Relaxed surfaces of CuPt (R-3m)

Miller indices refer to the conventional cell with roughly a = 2.7 Å, c = 12.8 Å. A slab's termination, or an adsorbate's site, needn't be the most stable one. Unless it was free, the lattice is the bulk crystal's, which may come from another functional.

A (01-12) slab (7 Cu and 7 Pt atoms), relaxed in r2SCAN:
14
Lattice="2.7201 0 0 0 4.5301 0 0 0 27.4776" pbc="T T F"
Pt 1.36 2.264 7.134
Cu 0 4.499 7.135
Pt 0 1.433 9.331
Cu 1.36 3.7 9.325
Pt 1.36 0.622 11.532
Cu 0 2.887 11.534
Cu 1.36 2.08 13.739
Pt 0 4.345 13.739
Cu 0 1.274 15.943
Pt 1.36 3.538 15.946
Pt 0 2.727 18.147
Cu 1.36 0.46 18.153
Pt 1.36 1.897 20.344
Cu 0 4.191 20.342

A (0001) slab (4 Cu and 4 Pt atoms), relaxed in r2SCAN with the first 4 atoms held:
8
Lattice="2.7201 0 0 -1.3601 2.3557 0 0 0 29.0923" pbc="T T F"
Pt 0 1.57 11.359
Cu 0 0 13.484
Pt 1.36 0.785 15.608
Cu 0 1.57 17.733
Pt 0 0 7.13
Cu 1.36 0.785 9.229
Pt 0 0 19.863
Cu 1.36 0.785 21.974

A (01-15) slab (18 Cu and 18 Pt atoms), relaxed in r2SCAN:
36
Lattice="2.7201 0 0 0 11.5707 0 0 0 29.7918" pbc="T T F"
Cu 0 11.507 7.296
Pt 1.36 2.053 8.007
Pt 0 7.978 8.098
Cu 0 4.095 8.813
Cu 1.36 10.005 8.787
Pt 1.36 6.215 9.592
Pt 0 0.486 9.783
Cu 1.36 2.588 10.584
Cu 0 8.315 10.609
Pt 0 4.686 11.395
Pt 1.36 10.439 11.456
Cu 0 0.977 12.332
Cu 1.36 6.763 12.267
Pt 1.36 3.096 13.161
Pt 0 8.85 13.169
Cu 0 5.188 14.008
Cu 1.36 10.944 14.048
Pt 0 1.484 14.896
Pt 1.36 7.27 14.896
Cu 1.36 3.595 15.743
Cu 0 9.351 15.784
Pt 0 5.689 16.622
Pt 1.36 11.443 16.631
Cu 0 1.991 17.459
Cu 1.36 7.776 17.525
Pt 1.36 4.1 18.336
Pt 0 9.853 18.397
Cu 1.36 0.38 19.207
Cu 0 6.224 19.183
Pt 0 2.482 20.009
Pt 1.36 8.324 20.2
Cu 1.36 4.534 21.005
Cu 0 10.444 20.979
Pt 0 6.561 21.693
Pt 1.36 0.915 21.785
Cu 0 3.032 22.496

A (02-21) slab (26 Cu and 26 Pt atoms), relaxed in r2SCAN:
52
Lattice="2.7201 0 0 0 17.0693 0 0 0 29.467" pbc="T T F"
Pt 0 6.145 7.197
Cu 1.36 4.034 7.758
Cu 0 12.603 8
Pt 0 1.922 8.318
Pt 1.36 10.46 8.309
Cu 0 8.291 8.766
Cu 1.36 16.822 8.883
Pt 0 14.69 9.404
Pt 1.36 6.142 9.495
Cu 0 3.93 10.054
Cu 1.36 12.482 10.099
Pt 0 10.261 10.645
Pt 1.36 1.743 10.651
Cu 1.36 8.099 11.226
Cu 0 16.63 11.211
Pt 0 5.915 11.811
Pt 1.36 14.455 11.782
Cu 1.36 3.724 12.393
Cu 0 12.259 12.392
Pt 0 1.536 12.979
Pt 1.36 10.07 12.988
Cu 0 7.882 13.573
Cu 1.36 16.417 13.557
Pt 0 14.231 14.135
Pt 1.36 5.694 14.151
Cu 0 3.509 14.733
Cu 1.36 12.043 14.733
Pt 1.36 1.324 15.316
Pt 0 9.856 15.332
Cu 1.36 7.67 15.91
Cu 0 16.204 15.894
Pt 0 5.482 16.488
Pt 1.36 14.017 16.479
Cu 1.36 3.293 17.074
Cu 0 11.828 17.075
Pt 0 1.103 17.656
Pt 1.36 9.632 17.685
Cu 1.36 15.988 18.241
Cu 0 7.456 18.256
Pt 1.36 5.274 18.815
Pt 0 13.826 18.822
Cu 0 3.087 19.413
Cu 1.36 11.604 19.368
Pt 1.36 0.875 19.972
Pt 0 9.397 20.063
Cu 1.36 7.265 20.584
Cu 0 15.796 20.701
Pt 0 5.095 21.149
Pt 1.36 13.626 21.158
Cu 0 11.484 21.467
Cu 1.36 2.984 21.709
Pt 0 0.873 22.27
